Relaxed surfaces of RbAlGd2Ta2O10 (P21/c)

Miller indices refer to the conventional cell with roughly a = 14.7 Å, b = 5.3 Å, c = 5.4 Å, beta = 89.0°. A slab's termination, or an adsorbate's site, needn't be the most stable one. Unless it was free, the lattice is the bulk crystal's, which may come from another functional.

A (120) slab (8 Al, 16 Gd, 80 O, 8 Rb and 16 Ta atoms), relaxed in r2SCAN+rVV10 with the first 50 atoms held:
128
Lattice="5.3635 0 0 0.5892 30.0229 0 0 0 27.0813" pbc="T T F"
O 2.849 7.775 11.475
Ta 2.949 9.544 11.509
Ta 0.562 24.555 11.512
O 4.521 17.192 11.766
Gd 5.393 11.807 11.941
Gd 3.006 26.828 11.891
O 3.655 2.706 11.998
O 5.258 0.483 12.151
Al 2.976 13.613 12.239
Al 0.589 28.625 12.239
O 0.695 26.744 12.326
Gd 0.559 15.419 12.536
O 2.297 24.52 12.479
Gd 2.947 0.399 12.586
O 1.431 10.034 12.712
Ta 5.391 2.672 12.966
O 2.871 15.347 12.973
Ta 3.003 17.683 12.969
O 3.104 19.451 13.003
O 4.113 9.955 13.157
O 4.979 24.393 13.193
O 1.426 13.113 13.285
O 2.14 28.731 13.394
O 0.128 4.342 13.548
Rb 2.829 5.875 13.541
O 0.167 7.407 13.534
Rb 0.442 20.886 13.541
O 4.107 13.041 13.688
O 4.822 28.659 13.796
O 1.545 1.794 13.924
O 1.268 17.379 13.888
Ta 0.268 9.078 14.115
O 3.143 22.321 14.079
Ta 3.244 24.09 14.113
O 3.377 26.425 14.108
O 4.227 1.715 14.369
Gd 2.711 11.35 14.495
Gd 5.688 26.353 14.545
O 3.95 17.252 14.602
Al 0.295 13.147 14.842
O 5.552 15.028 14.755
Al 3.271 28.159 14.842
O 0.4 11.267 14.93
O 2.003 9.043 15.083
Gd 0.854 29.965 15.14
Gd 3.241 14.944 15.19
O 1.726 24.58 15.316
Ta 2.709 2.205 15.572
O 2.809 3.974 15.606
Ta 5.685 17.217 15.569
Rb 5.746 22.97 7.92
O 4.986 25.838 7.922
O 4.122 10.874 8.062
O 2.926 23.946 8.081
O 0.236 8.409 8.297
O 3.974 14.176 8.746
O 2.848 27.488 8.725
Ta 3.39 25.512 8.821
O 4.952 29.327 8.776
Ta 5.519 10.032 8.95
O 4.248 2.639 9.248
O 3.933 17.759 9.205
Gd 0.58 27.384 9.234
Gd 2.913 12.271 9.277
O 0.697 15.933 9.375
O 0.555 12.313 9.516
Al 5.518 14.103 9.712
Al 3.404 29.058 9.691
Gd 0.071 0.892 9.929
O 1.998 10.086 9.896
Gd 2.979 15.831 9.86
O 0.65 19.482 9.988
O 2.415 0.799 10.103
O 1.752 25.544 10.149
O 2.681 4.831 10.227
Ta 5.525 17.761 10.154
Ta 2.82 3.079 10.348
Rb 0.154 6.485 10.366
Rb 3.116 20.757 10.505
O 4.412 25.482 10.494
O 4.718 9.826 10.654
O 1.781 28.647 10.735
O 1.789 14.127 10.828
O 5.784 22.929 10.802
O 4.381 28.522 11.149
O 0.984 2.752 11.264
O 4.54 14.126 11.255
O 1.812 17.253 11.358
O 3.16 11.89 11.51
O 3.091 29.925 15.578
O 4.442 24.598 15.71
O 4.672 8.959 15.81
O 1.689 27.705 15.82
O 1.885 13.207 15.917
Rb 0.115 5.784 16.05
O 0.426 18.887 16.14
O 4.475 13.057 16.347
O 4.444 27.73 16.275
O 0.926 1.956 16.434
O 1.817 16.291 16.577
Ta 2.818 8.751 16.766
O 4.482 16.2 16.902
O 3.236 10.883 17.032
Ta 0.713 24.037 16.952
O 3.047 6.977 17.054
Gd 5.564 10.929 17.14
O 3.619 1.736 17.235
O 5.506 22.385 17.166
Gd 3.275 25.933 17.248
Rb 3.504 20.269 17.333
Al 2.846 12.74 17.411
Al 0.719 27.689 17.372
O 5.697 29.541 17.596
O 5.528 25.915 17.708
O 1.351 9.098 17.821
Gd 3.341 29.492 17.79
Gd 0.288 14.431 17.89
O 2.279 24.112 17.938
Ta 0.135 1.711 18.114
O 1.297 12.431 18.303
O 3.422 14.257 18.329
Ta 2.838 16.316 18.261
O 2.262 27.658 18.332
Rb 2.775 4.509 18.617
O 5.378 3.369 18.785
O 3.29 17.904 18.863
O 1.564 0.971 19.015
O 1.322 15.833 19.208
